Relaxed structures: amorphous SiO2/HfO2 with an oxide layer of 75% Na and 25% La

Each slab has the added oxide between SiO2 below and HfO2 above. Learned potentials melted, quenched and relaxed it. DFT then relaxed only its middle, for up to 12 steps.

A slab (Hf24La2Na6O102Si24), relaxed in r2SCAN:
158
Lattice="10.5 0 0 0 10.5 0 0 0 29" pbc="T T F"
O 5.676 0.878 5.422
O 5.989 3.707 5.554
O 4.788 8.552 5.638
O 7.83 5.786 5.83
O 5.156 6.067 6.185
Si 5.198 10.013 6.241
Si 5.959 2.256 6.304
Si 6.423 5.077 6.33
O -0.001 6.681 6.277
O 2.629 6.923 6.317
Si 4.192 7.309 6.544
O 2.158 2.069 6.699
O 1.403 4.589 6.694
Si 8.938 6.659 6.685
O 8.448 8.192 6.678
O 8.978 0.225 6.913
O 7.445 2.252 6.928
O 3.774 10.405 6.91
Si 1.363 6.176 7.017
O 10.113 2.678 7.22
O 6.44 9.789 7.262
O 4.737 2.256 7.404
Si 1.163 3.161 7.38
Si 3.377 1.341 7.494
Si 8.837 1.728 7.525
Si 8.029 9.513 7.47
O 6.666 4.734 7.925
O 4.245 7.67 8.142
O 8.926 6.031 8.195
O 1.363 6.406 8.645
O 6.693 7.176 8.765
O 1.645 3.34 8.936
Si 7.486 5.762 8.879
O 2.813 1.052 8.992
O 8.643 1.626 9.133
O 8.263 9.516 9.081
Si 5.213 7.354 9.382
Si 2.611 2.46 9.877
O 4.929 5.876 9.999
Si 8.282 0.234 10.098
Si 1.009 6.68 10.2
O 3.768 3.506 10.257
O 7.782 5.452 10.415
O 0.635 8.261 10.4
O 5.207 8.622 10.403
O 6.824 0.283 10.845
Na 8.057 3.208 10.837
O 10.26 5.801 10.76
Si 4.853 4.523 10.972
O 1.977 1.858 11.218
O 2.199 6.184 11.185
O 9.492 10.374 11.16
O 6.072 3.667 11.423
Si 8.835 6.261 11.378
O 8.745 7.876 11.351
Si 5.54 9.854 11.418
Si 10.075 8.832 11.53
O 4.211 0.309 11.57
Si 2.933 1.047 12.283
O 4.312 5.287 12.353
Si 2.871 5.953 12.64
O 8.78 3.084 12.912
O 8.519 5.797 12.862
O 5.921 9.237 12.861
O 1.818 0.205 13.042
O 0.241 8.698 12.97
Na 10.117 1.305 13.051
O 3.526 2.254 13.189
Na 6.289 2.718 13.531
O 2.886 7.277 13.503
O 2.277 4.748 13.66
Si 8.788 4.409 13.773
Hf 1.974 8.998 14.116
Si 3.076 3.383 14.238
Na 5.579 5.689 14.416
Si 5.422 9.508 14.427
O 3.845 9.825 14.37
O 10.183 4.865 14.502
O 7.636 4.605 14.899
O 6.399 0.223 14.972
O 4.423 3.784 14.978
O 1.881 2.908 15.291
O 8.618 8.842 15.272
O 9.55 1.299 15.357
O 5.533 8.156 15.387
Hf 1.202 5.178 15.776
La 8.629 6.731 15.836
O 1.094 7.19 15.822
O 1.363 9.841 15.795
Hf 8.156 10.498 16.068
Hf 0.866 1.289 16.288
Na 8.525 3.3 16.878
O 10.286 4.924 17.113
O 2.753 4.99 17.134
La 4.253 3.055 17.247
O 2.65 1.202 17.402
Hf 5.22 8.242 17.424
O 10.019 10.031 17.375
O 6.356 3.953 17.464
O 6.867 6.824 17.5
Hf 0.977 8.497 17.453
O 6.69 9.627 17.479
O 3.229 8.925 17.582
O 0.167 2.092 17.946
O 8.05 1.323 17.979
O 9.74 7.408 17.951
O 4.703 6.745 18.657
O 4.85 1.418 18.802
Hf 6.389 5.306 18.783
Hf 3.237 0.037 18.863
O 1.518 7.063 18.862
Hf 6.564 0.44 19.014
Hf 9.874 0.636 18.994
Hf 2.996 5.726 19.015
Hf 10.268 5.704 18.959
Na 7.946 7.935 19.052
O 1.254 9.96 19.34
O 8.366 4.932 19.396
O 5 9.477 19.443
O 4.629 4.373 19.479
O 1.342 4.535 19.544
O 8.315 9.906 19.637
O 3.077 0.494 21.134
O 6.576 0.498 21.135
O 10.069 0.499 21.135
O 3.078 5.744 21.133
O 6.575 5.747 21.133
O 10.069 5.748 21.134
O 3.081 3.218 21.325
O 6.582 3.221 21.331
O 10.081 3.223 21.331
O 3.082 8.469 21.326
O 6.582 8.472 21.331
O 10.08 8.473 21.331
Hf 1.331 4.335 21.617
Hf 4.831 4.336 21.618
Hf 8.33 4.338 21.62
Hf 1.332 9.585 21.618
Hf 4.832 9.585 21.619
Hf 8.33 9.588 21.622
Hf 3.081 1.749 22.718
Hf 6.581 1.75 22.72
Hf 10.08 1.752 22.72
Hf 3.082 6.998 22.716
Hf 6.582 6.999 22.719
Hf 10.08 7.001 22.719
O 1.328 0.456 23.087
O 4.832 0.456 23.09
O 8.326 0.459 23.095
O 1.334 2.897 23.144
O 4.829 2.897 23.145
O 8.332 2.901 23.146
O 1.328 5.706 23.085
O 4.831 5.705 23.089
O 8.326 5.708 23.092
O 1.334 8.146 23.143
O 4.831 8.147 23.145
O 8.332 8.15 23.147

A slab (Hf24La2Na6O102Si24), relaxed in r2SCAN:
158
Lattice="10.5 0 0 0 10.5 0 0 0 28" pbc="T T F"
O 1.223 1.496 5.037
O 0.797 4.043 5.03
O 8.543 4.627 5.006
O 10.306 6.548 5.028
O 3.434 2.932 5.322
O 5.775 4.204 5.267
O 0.224 9.252 5.366
Si 10.056 5 5.511
Si 1.808 2.898 5.646
Si 1.114 0.074 5.819
Si 7.151 4.893 5.83
O 6.842 6.506 5.862
O 2.092 7.518 5.859
Si 0.482 7.724 5.91
O 2.669 10.062 5.872
Si 4.738 3.371 6.224
O 4.549 8.046 6.168
Si 3.081 8.616 6.506
Si 5.918 7.465 6.799
O 5.706 2.26 6.995
O 10.038 4.964 7.142
O 0.391 0.531 7.187
O 1.788 3.089 7.284
O 7.397 4.171 7.277
O 6.677 8.809 7.281
O 8.363 1.619 7.372
O 4.088 4.281 7.421
O 0.072 7.45 7.486
Si 7.131 2.637 7.762
Si 9.507 0.617 7.994
O 1.87 5.605 8.146
O 5.611 6.534 8.092
O 2.691 8.867 8.072
O 8.942 9.605 8.099
Si 2.647 4.184 8.156
Si 0.286 5.98 8.166
Si 7.537 9.067 8.627
O 7.071 2.645 9.376
O 9.924 1.119 9.489
Si 6.369 6.558 9.543
O 7.547 7.709 9.492
O 2.901 3.646 9.625
Si 2.81 9.296 9.603
O 6.747 10.179 9.611
O 10.265 5.759 9.673
O 4.029 10.387 9.678
O 7.213 5.234 9.768
O 1.344 9.841 9.954
Si 7.408 3.818 10.452
Si 0.521 0.579 10.618
O 3.127 8.082 10.62
Si 5.387 10.364 10.562
O 5.34 6.708 10.755
O 1.673 1.691 10.912
O 8.966 3.734 10.914
Si 2.282 3.161 11.021
Si 10.137 4.918 11.095
O 5.493 1.252 11.401
Na 8.156 0.72 11.512
O 1.069 4.148 11.453
O 6.331 3.65 11.648
Si 4.407 7.756 11.611
O 5.295 9.145 11.604
Na 10.246 8.107 11.832
O 10.233 0.077 11.877
O 3.598 3.186 12.002
Si 5.153 2.652 12.186
O 9.813 5.863 12.296
O 3.967 7.235 13.028
O 7.58 10.295 13.453
Na 7.975 5.967 13.665
O 5.315 2.586 13.771
O 9.422 8.317 13.849
Na 0.144 4.473 14.064
Na 10.468 10.484 14.069
O 6.766 7.816 14.198
Si 7.986 8.883 14.216
O 2.842 1.611 14.554
O 4.404 9.95 14.936
Hf 3.675 3.44 15
La 6.297 0.771 15.08
O 8.762 4.576 15.208
La 4.727 7.434 15.226
Si 3.013 0.212 15.326
Na 0.483 7.647 15.316
O 1.683 9.797 15.3
O 4.904 4.995 15.432
O 1.933 4.299 15.486
O 8.016 9.471 15.769
O 4.331 2.768 16.705
O 2.831 8.031 16.886
O 3.13 0.499 16.982
Hf 8.621 4.858 17.046
O 6.845 6.093 17.11
O 10.441 6.055 17.058
O 10.454 0.677 17.22
O 7.07 0.768 17.229
O 10.343 8.664 17.259
Hf 1.459 4.687 17.444
Hf 5.311 4.582 17.507
Hf 1.615 9.622 17.509
Hf 8.748 10.048 17.524
O 7.163 3.52 17.628
O 3.396 5.467 17.555
O 10.081 3.572 17.787
O 5.143 8.178 18.267
O 1.936 3.02 18.48
Hf 3.568 1.769 18.601
Hf 3.387 7.187 18.665
Hf 0.141 1.929 18.751
Hf 6.725 1.916 18.808
Hf 6.791 7.235 18.786
Hf 10.337 7.243 18.765
O 8.373 8.542 18.79
O 5.042 3.15 19
O 1.661 8.364 19.1
O 1.733 0.576 19.183
O 5.165 0.624 19.218
O 8.711 0.96 19.187
O 1.469 5.85 19.185
O 5.265 5.82 19.245
O 8.685 5.942 19.16
O 3.412 1.801 20.86
O 6.917 1.802 20.86
O 10.405 1.805 20.865
O 3.421 7.056 20.866
O 6.916 7.055 20.869
O 10.415 7.057 20.874
O 3.416 4.528 21.051
O 6.915 4.527 21.06
O 10.412 4.531 21.063
O 3.411 9.776 21.059
O 6.915 9.774 21.061
O 10.41 9.777 21.066
Hf 1.661 0.394 21.349
Hf 5.164 0.39 21.343
Hf 8.661 0.394 21.349
Hf 1.666 5.647 21.35
Hf 5.165 5.645 21.348
Hf 8.663 5.646 21.356
Hf 3.413 3.059 22.442
Hf 6.912 3.054 22.446
Hf 10.411 3.058 22.45
Hf 3.414 8.307 22.453
Hf 6.913 8.307 22.456
Hf 10.412 8.31 22.459
O 1.661 1.766 22.817
O 5.164 1.762 22.812
O 8.659 1.763 22.823
O 1.671 7.015 22.824
O 5.164 7.012 22.825
O 8.662 7.014 22.831
O 1.666 4.207 22.872
O 5.16 4.204 22.872
O 8.661 4.206 22.88
O 1.662 9.458 22.88
O 5.163 9.456 22.876
O 8.661 9.458 22.884

A slab (Hf24La2Na6O102Si24), relaxed in r2SCAN:
158
Lattice="10.5 0 0 0 10.5 0 0 0 29" pbc="T T F"
O 5.078 5.465 5.532
O 4.267 8.167 5.478
O 4.216 2.88 5.606
O 3.462 0.288 5.721
O 9.48 2.924 5.918
O 1.594 2.156 6
O 6.843 3.628 5.971
O 1.657 8.867 6.117
Si 5.261 3.991 6.231
Si 5.203 6.975 6.157
Si 3.259 9.254 6.228
Si 3.172 1.799 6.277
O 6.788 7.422 6.26
O 10.28 0.239 6.353
O 8.656 5.58 6.441
Si 0.085 1.847 6.549
Si 8.335 3.964 6.545
O 9.494 8.159 6.489
Si 0.212 9.227 6.84
Si 8.275 7.118 6.921
O 4.516 6.729 7.597
O 4.916 3.97 7.844
O 3.715 9.208 7.799
O 3.427 1.845 7.888
O 8.313 3.641 8.126
O 0.013 2.103 8.151
O 8.092 7.309 8.541
O 0.502 9.185 8.459
Si 3.869 7.798 8.597
Si 4.4 2.756 8.817
Si 9.313 2.744 9.019
O 2.362 7.375 9.024
O 8.384 1.425 9.126
O 5.733 1.923 9.212
O 6.7 9.91 9.54
Si 6.948 0.977 9.645
Si 1.051 8.169 9.578
O 10.29 7.206 9.957
O 4.696 7.683 9.984
O 3.676 3.287 10.138
Si 8.664 7.336 10.071
O 9.765 3.329 10.433
O 1.556 9.072 10.841
O 8.272 8.655 10.935
O 8.031 6.122 11.008
O 7.23 0.934 11.282
Si 7.054 9.757 11.284
Si 4.883 8.058 11.527
O 1.568 2.549 11.566
Si 3.045 3.227 11.61
O 5.447 9.534 11.646
Si 0.069 3.137 11.841
O 2.915 4.757 12.143
O 1.329 6.97 12.229
O 5.948 7.102 12.329
Si 1.946 8.471 12.307
O 0.298 4.669 12.389
Na 7.52 2.707 12.459
Si 7.355 6.241 12.499
O 3.553 8.078 12.456
O 3.999 2.366 12.595
Si 1.65 5.523 12.823
O 9.728 2.4 12.963
O 6.679 4.794 13.036
O 7.446 9.625 12.985
Na 9.823 10.45 13.127
O 1.425 9.343 13.509
O 8.372 6.551 13.7
O 6.018 1.312 13.896
Si 4.595 2.139 14.082
Si 6.802 10.395 14.229
O 1.624 5.556 14.409
Na 4.878 7.647 14.399
Si 6.33 4.606 14.645
O 5.042 3.606 14.716
La 9.862 4.776 14.745
O 8.22 0.364 14.94
Na 1.802 0.418 15.115
O 3.683 1.572 15.232
O 7.564 3.66 15.187
Na 1.099 7.812 15.233
O 5.918 9.536 15.296
O 5.952 5.932 15.498
Na 8.436 7.886 15.688
Hf 8.161 1.9 16.084
O 10.006 2.738 16.154
O 10.2 6.37 16.279
O 0.346 9.696 16.32
O 6.555 1.184 17.111
La 4.728 2.778 17.276
O 6.837 7.977 17.43
Hf 5.58 9.712 17.367
Hf 5.572 6.253 17.599
O 6.402 4.438 17.699
O 3.851 5.021 17.668
O 4.241 8.082 17.675
O 4.025 0.539 17.81
O 8.989 1.093 17.854
O 9.015 4.509 17.967
Hf 10.456 9.971 18.116
Hf 10.295 2.842 18.164
Hf 10.33 6.146 18.206
O 9.501 8.093 18.157
O 1.074 4.314 18.417
O 1.103 1.358 18.46
O 1.638 6.654 18.982
O 1.653 9.507 19.096
O 6.633 9.84 19.133
Hf 2.791 4.813 19.316
Hf 7.872 8.071 19.335
Hf 2.815 0.801 19.369
Hf 7.586 4.471 19.396
O 6.655 6.34 19.363
Hf 3.052 8.064 19.366
Hf 7.667 1.062 19.474
O 6.566 2.689 19.576
O 3.473 2.817 19.551
O 9.175 2.742 19.889
O 4.026 6.332 19.938
O 9.129 6.27 19.901
O 9.091 9.886 19.91
O 4.018 9.752 20
O 2.729 1.048 21.533
O 7.979 1.045 21.533
O 2.729 4.546 21.534
O 7.977 4.547 21.535
O 2.729 8.047 21.532
O 7.98 8.043 21.532
O 0.009 1.044 21.733
O 5.257 1.047 21.734
O 0.007 4.542 21.734
O 5.257 4.55 21.733
O 0.008 8.045 21.73
O 5.258 8.048 21.731
Hf 4.147 2.798 22.017
Hf 9.396 2.793 22.018
Hf 4.146 6.299 22.018
Hf 9.397 6.294 22.017
Hf 4.147 9.796 22.017
Hf 9.398 9.795 22.017
Hf 1.485 1.043 23.12
Hf 6.732 1.046 23.12
Hf 1.483 4.542 23.12
Hf 6.732 4.547 23.121
Hf 1.482 8.043 23.119
Hf 6.734 8.046 23.119
O 0.339 2.792 23.545
O 2.78 2.794 23.491
O 5.587 2.799 23.546
O 8.027 2.795 23.489
O 0.34 6.293 23.542
O 2.781 6.297 23.491
O 5.59 6.299 23.544
O 8.031 6.298 23.492
O 0.339 9.793 23.544
O 2.78 9.795 23.491
O 5.589 9.796 23.544
O 8.029 9.798 23.489

A slab (Hf24La2Na6O102Si24), relaxed in r2SCAN:
158
Lattice="10.5 0 0 0 10.5 0 0 0 29" pbc="T T F"
O 6.141 0.869 5.498
O 4.824 8.987 5.619
O 6.362 3.542 5.724
O 5.346 5.989 5.676
O 8.602 1.873 5.785
O 3.577 0.885 6.118
Si 7.016 2.098 6.125
Si 4.957 0.007 6.226
O 10.083 3.88 6.247
O 0.947 1.643 6.258
O 9.335 6.486 6.309
Si 5.143 7.518 6.286
O 1.465 5.712 6.352
Si 9.977 2.309 6.593
Si 5.979 4.816 6.654
Si 10.425 5.354 6.804
O 6.708 7.78 6.766
Si 2.174 0.802 6.939
O 1.809 9.721 6.91
O 3.753 7.246 7.149
Si 7.979 6.825 7.184
O 7.331 5.355 7.373
Si 2.366 6.455 7.503
O 6.782 2.084 7.737
O 5.356 10.391 7.823
O 5.014 4.557 7.935
O 1.222 7.476 8.048
O 9.706 1.882 8.14
Si 1.21 9.049 8.258
O 10.347 5.186 8.419
O 2.41 1.189 8.535
O 8.545 7.534 8.504
O 10.334 9.829 8.533
Si 6.513 0.741 8.594
O 2.702 5.34 8.63
O 7.905 10.429 8.613
Si 9.359 0.531 8.974
Si 4.13 4.897 9.251
Si 9.561 6.386 9.28
O 2.158 9.393 9.563
Si 2.53 0.449 9.969
O 3.927 3.419 10.012
O 6.236 1.462 10.058
Na 8.158 3.238 10.326
O 4.902 5.832 10.326
O 3.999 0.806 10.411
O 8.561 5.642 10.388
O 9.317 0.896 10.525
O 10.307 7.211 10.524
Si 4.88 2.228 10.823
O 1.437 1.117 10.972
O 6.062 3.632 11.329
Si 9.014 6.831 11.476
Si 10.463 1.401 11.636
Si 5.424 5.078 11.721
O 7.91 8.018 11.673
O 10.212 2.957 11.818
Na 2.078 3.488 11.975
O 4.414 2.043 12.417
O 4.101 4.886 12.617
O 6.39 6.06 12.601
O 10.194 0.424 12.889
O 8.917 6.349 13.039
Si 7.377 7.255 13.091
O 3.187 10.104 13.184
Na 8.898 3.94 13.376
La 7.792 0.147 13.518
Si 3.896 0.971 13.577
O 2.074 4.629 14.105
Si 3.672 4.917 14.191
O 7.119 8.344 14.175
O 2.609 1.662 14.416
O 7.637 2.363 14.542
O 5.229 0.871 14.562
Na 0.329 5.944 14.734
La 1.27 10.003 14.657
O 4.138 6.368 14.772
O 10.354 3.475 15.054
O 4.191 3.662 15.07
O 8.983 0.182 15.293
O 0.054 8.216 15.395
Hf 1.781 3.093 15.548
Hf 5.853 2.526 15.779
O 3.015 8.594 15.842
Hf 9.16 2.075 15.947
Si 3.465 7.096 16.081
O 0.699 1.466 16.444
O 6.372 4.347 16.369
O 2.322 5.978 16.491
O 9.843 6.143 16.73
Na 7.393 9.769 16.698
Si 10.167 7.751 16.878
Na 4.086 10.258 16.879
O 7.393 1.7 17.127
O 4.663 1.876 17.268
O 4.525 6.97 17.402
O 2.163 3.324 17.522
O 7.557 6.52 17.733
O 9.035 8.629 17.694
O 9.48 3.092 17.769
Hf 5.975 5.367 17.949
O 0.944 7.722 17.911
Hf 9.266 5.165 18.332
Hf 2.304 5.32 18.35
Hf 0.74 1.931 18.568
O 0.668 10.467 18.619
O 6.182 9.105 18.657
O 4.224 4.471 18.776
O 7.411 4.245 18.945
O 0.596 4.721 18.996
O 3.202 9.481 18.961
Hf 7.812 2.313 19.069
Hf 4.233 2.484 19.093
Hf 7.774 7.91 19.133
Hf 4.545 8.095 19.244
Hf 1.383 8.882 19.383
O 9.53 1.551 19.735
O 2.522 1.69 19.652
O 6.006 1.661 19.697
O 6.045 6.705 19.742
O 9.347 6.663 19.713
O 2.745 6.862 19.676
O 7.842 8.04 21.35
O 0.841 2.79 21.358
O 4.335 2.792 21.356
O 7.843 2.789 21.354
O 0.84 8.039 21.352
O 4.335 8.042 21.352
O 0.844 0.263 21.547
O 4.343 0.267 21.546
O 7.844 0.265 21.548
O 0.845 5.512 21.548
O 4.342 5.515 21.547
O 7.845 5.513 21.542
Hf 2.592 1.384 21.84
Hf 6.094 1.382 21.838
Hf 9.595 1.381 21.84
Hf 2.593 6.633 21.839
Hf 6.095 6.631 21.834
Hf 9.595 6.63 21.835
Hf 0.844 4.046 22.941
Hf 4.343 4.049 22.939
Hf 7.845 4.048 22.935
Hf 0.843 9.295 22.937
Hf 4.342 9.298 22.937
Hf 7.844 9.294 22.935
O 2.592 2.756 23.312
O 6.092 2.757 23.306
O 9.594 2.754 23.31
O 2.591 8.006 23.308
O 6.093 8.005 23.302
O 9.592 8.003 23.305
O 2.596 5.199 23.368
O 6.096 5.197 23.362
O 9.592 5.197 23.364
O 2.594 10.448 23.366
O 6.093 10.446 23.365
O 9.594 10.444 23.367

A slab (Hf24La2Na6O102Si24), relaxed in r2SCAN:
158
Lattice="10.5 0 0 0 10.5 0 0 0 28" pbc="T T F"
O 1.266 4.502 5.093
O 0.423 7.21 5.201
O 9.204 5.132 5.27
O 2.024 1.841 5.418
O 6.231 4.824 5.457
O 7.524 7.031 5.526
O 1.295 9.807 5.486
O 9.134 9.117 5.641
O 6.347 9.361 5.607
Si 0.225 5.643 5.657
O 3.734 3.728 5.802
Si 2.143 3.384 5.922
Si 7.704 5.474 5.864
Si 0.193 8.676 5.926
O 3.873 10.435 6.01
Si 7.675 8.526 6.088
Si 2.305 0.413 6.152
Si 4.957 4.532 6.486
Si 5.14 9.681 6.683
O 4.251 5.845 7.124
O 0.579 5.734 7.251
O 7.866 5.01 7.413
O 4.654 8.32 7.422
O 1.551 3.405 7.463
O 0.396 8.59 7.518
O 2.048 0.667 7.735
O 5.615 3.677 7.703
O 7.579 8.41 7.713
O 5.914 10.472 7.884
O 7.849 2.363 8.152
Si 7.139 3.821 8.232
Si 4.088 7.032 8.212
Si 1.022 4.642 8.375
O 2.556 7.418 8.562
Si 7.001 9.549 8.708
Si 1.189 8.236 8.866
O 10.347 1.419 9.113
O 8.242 10.481 9.079
Si 1.308 0.682 9.2
Si 8.714 1.496 9.313
O 2.325 4.961 9.279
Na 4.641 1.668 9.404
O 4.992 6.547 9.422
O 10.335 4.666 9.506
O 0.226 7.295 9.715
O 1.325 9.624 9.677
O 7.126 4.285 9.758
O 6.446 8.879 10.052
O 2.298 1.386 10.266
O 4.383 3.585 10.324
Si 10.22 5.999 10.532
Si 3.061 4.341 10.6
O 8.291 1.908 10.809
O 8.612 6.209 10.786
Si 4.79 6.485 11.008
Si 7.478 5.108 11.08
O 4.421 8.035 11.418
O 5.212 0.118 11.457
O 1.959 3.581 11.54
O 3.459 5.711 11.489
Si 5.697 9.08 11.477
O 6.133 5.854 11.629
Si 2.213 1.982 11.836
O 0.451 5.998 11.935
O 7.987 4.077 12.217
Si 7.899 2.427 12.331
O 3.7 1.944 12.502
O 6.294 2.185 12.635
O 1.101 1.365 12.738
Si 5.057 1.125 12.768
O 6.483 8.58 12.757
Na 0.218 4.021 13.049
La 2.301 7.48 13.089
Na 9.489 7.231 13.274
Na 5.203 4.366 13.364
O 8.836 1.915 13.476
O 4.844 6.577 14.046
O 4.995 0.304 14.1
Si 6.235 7.511 14.061
O 0.699 8.723 14.051
O 7.597 6.739 14.187
O 1.669 6.19 14.72
La 0.065 1.226 14.92
O 0.654 3.484 15.17
O 3.194 8.521 15.21
O 5.882 8.462 15.336
Na 8.24 8.173 15.839
Hf 4.593 10.062 15.922
Hf 1.117 8.313 15.97
Hf 4.213 6.877 16.146
O 3.089 0.908 16.242
Hf 1.149 4.979 16.263
O 10.061 9.581 16.325
O 10.271 6.734 16.426
O 3.312 4.851 16.493
O 6.07 0.554 16.798
O 5.995 6.245 16.913
O 2.332 6.966 17.081
O 9.72 1.46 17.177
Na 7.06 4.405 17.325
O 9.962 4.502 17.635
O 2.18 9.459 17.618
O 4.649 8.326 17.678
Hf 2.526 0.929 18.118
O 1.937 2.947 18.105
O 5.104 3.15 18.051
O 8.152 8.201 18.078
Hf 3.53 4.179 18.346
Hf 9.567 9.958 18.256
Hf 9.659 6.532 18.364
Hf 6.232 1.504 18.471
Hf 6.306 7.323 18.5
O 7.808 2.837 18.605
Hf 9.721 2.78 18.611
O 0.298 8.269 18.669
Hf 2.307 7.812 18.84
O 7.893 0.315 19.043
O 4.321 0.676 19.014
O 7.801 5.877 19.014
O 1.073 5.967 19.048
O 4.238 6.004 19.033
O 0.663 0.63 19.058
O 2.622 4.271 20.626
O 6.125 4.262 20.629
O 9.621 4.266 20.626
O 2.617 9.517 20.626
O 6.123 9.513 20.631
O 9.613 9.516 20.629
O 2.622 1.541 20.828
O 6.122 1.538 20.834
O 9.62 1.541 20.83
O 2.62 6.793 20.812
O 6.119 6.787 20.819
O 9.617 6.79 20.816
Hf 0.869 0.426 21.115
Hf 4.37 0.426 21.122
Hf 7.871 0.424 21.123
Hf 0.868 5.676 21.104
Hf 4.368 5.674 21.11
Hf 7.869 5.671 21.11
Hf 2.622 3.012 22.212
Hf 6.124 3.009 22.216
Hf 9.624 3.012 22.214
Hf 2.618 8.257 22.205
Hf 6.12 8.254 22.21
Hf 9.618 8.255 22.208
O 0.873 1.86 22.643
O 4.371 1.86 22.648
O 0.871 4.301 22.577
O 4.369 4.3 22.581
O 7.874 4.299 22.584
O 0.87 7.105 22.632
O 4.366 7.105 22.636
O 7.869 7.103 22.636
O 0.865 9.546 22.58
O 4.365 9.545 22.584
O 7.867 9.543 22.589
O 7.873 1.858 22.651

A slab (Hf24La2Na6O102Si24), relaxed in r2SCAN:
158
Lattice="10.5 0 0 0 10.5 0 0 0 29" pbc="T T F"
O 4.432 2.27 5.425
O 1.666 3.479 5.542
O 6.175 0.134 5.71
O 7.003 2.709 5.842
O 9.395 3.806 5.769
O 8.606 9.774 6.093
Si 5.783 1.675 6.152
Si 3.135 2.977 6.158
O 7.207 5.324 6.385
O 6.801 7.912 6.367
O 0.163 8.031 6.416
Si 0.353 3.848 6.493
Si 7.929 3.869 6.495
Si 7.053 9.508 6.536
O 0.58 0.2 6.65
O 3.737 4.37 6.723
Si 10.016 9.482 6.833
O 2.503 6.864 6.869
O 0.433 5.36 7.11
O 2.725 1.775 7.163
Si 6.63 6.561 7.271
Si 0.928 6.899 7.322
Si 3.577 5.791 7.468
O 0.365 2.667 7.64
O 5.041 6.431 7.56
Si 1.262 1.297 7.653
O 5.627 1.62 7.786
O 8.175 3.65 8.082
O 6.676 9.743 8.109
O 9.646 9.429 8.401
O 7.392 6.573 8.716
Si 6.426 0.661 8.844
O 2.892 5.455 8.9
O 0.65 7.372 8.878
O 1.536 0.612 9.081
O 7.923 1.244 9.107
Si 8.128 2.795 9.445
Si 10.32 8.643 9.641
Na 0.125 4.959 9.802
O 9.604 2.871 10.1
O 5.794 0.137 10.249
Si 7.779 7.03 10.21
O 9.133 7.867 10.396
O 6.976 3.155 10.546
Si 3.115 5.677 10.518
O 6.53 7.958 10.599
Si 1.601 0.583 10.735
O 0.523 9.582 10.699
O 2.536 2.135 10.832
O 4.199 4.503 10.923
O 8.194 5.654 10.99
O 3.138 7.236 11.004
O 1.897 4.809 11.26
Si 6.096 9.379 11.26
O 2.774 10.09 11.313
Si 2.991 3.487 11.566
Si 9.79 2.457 11.687
O 0.425 1.322 11.786
Si 3.236 8.661 11.955
O 4.817 8.972 12.133
Si 7.002 2.823 12.176
O 8.381 1.884 12.296
O 9.946 3.977 12.265
O 7.247 9.766 12.324
Si 8.707 5.057 12.438
O 5.676 2.211 12.797
O 7.431 4.198 12.976
O 3.308 3.347 13.125
O 9.299 6.206 13.344
O 2.647 8.401 13.415
Na 1.114 6.717 13.532
Na 10.274 0.046 13.677
Si 7.077 9.212 13.848
Si 4.529 2.62 14.015
O 6.829 7.615 13.989
O 3.838 1.264 14.573
O 8.496 9.361 14.686
O 6.08 10.085 14.738
O 5.208 3.603 15.034
Hf 8.587 7.137 15.013
O 10.364 2.671 15.314
La 3.665 9.739 15.288
Na 5.52 5.747 15.45
O 0.05 7.293 15.453
Na 7.468 3.273 15.6
O 1.077 10.209 15.799
O 7.796 5.637 15.995
Na 0.327 4.828 16.39
Hf 7.228 10.086 16.597
Hf 0.275 1.471 16.657
O 6.71 1.417 16.84
Hf 0.196 8.752 16.874
O 8.555 8.002 17.03
O 5.431 9.094 16.972
O 9.255 0.03 17.074
O 1.943 7.908 17.398
O 1.957 1.762 17.844
O 5.732 6.563 17.752
Hf 7.901 6.297 17.948
O 2.012 4.925 18.033
O 9.549 2.292 18.125
O 9.481 5.21 18.198
O 0.429 9.727 18.743
La 5.715 1.919 18.803
O 7.147 9.907 18.756
Hf 2.077 6.679 18.938
Hf 5.536 8.526 18.86
O 7.113 4.388 18.954
O 4.232 3.95 19.101
O 3.839 9.612 19.099
Hf 9.213 0.484 19.207
Hf 2.213 3.32 19.225
Hf 2.17 0.164 19.386
Hf 5.449 5.42 19.405
Hf 9.171 3.753 19.506
O 7.069 7.103 19.738
O 4.02 6.961 19.759
O 0.486 7.077 19.846
O 3.53 1.691 19.85
O 7.774 1.89 19.867
O 0.457 1.36 19.959
O 0.522 3.922 20.013
O 2.161 0.337 21.457
O 5.662 0.341 21.457
O 9.169 0.337 21.458
O 2.16 5.587 21.458
O 5.659 5.59 21.456
O 9.169 5.588 21.458
O 2.161 2.865 21.653
O 5.657 2.868 21.65
O 9.158 2.865 21.655
O 2.157 8.115 21.657
O 5.657 8.117 21.654
O 9.155 8.114 21.656
Hf 0.409 1.752 21.941
Hf 3.908 1.754 21.941
Hf 7.407 1.756 21.942
Hf 0.406 7.002 21.944
Hf 3.906 7.005 21.942
Hf 7.405 7.004 21.944
Hf 2.16 4.339 23.042
Hf 5.658 4.34 23.041
Hf 9.161 4.339 23.042
Hf 2.158 9.59 23.043
Hf 5.658 9.59 23.042
Hf 9.158 9.588 23.043
O 0.41 0.382 23.415
O 3.908 0.385 23.413
O 7.41 0.384 23.412
O 0.41 5.633 23.417
O 3.908 5.635 23.415
O 7.409 5.633 23.413
O 0.41 3.193 23.465
O 3.91 3.193 23.467
O 7.406 3.194 23.466
O 0.405 8.442 23.467
O 3.908 8.444 23.468
O 7.404 8.443 23.47
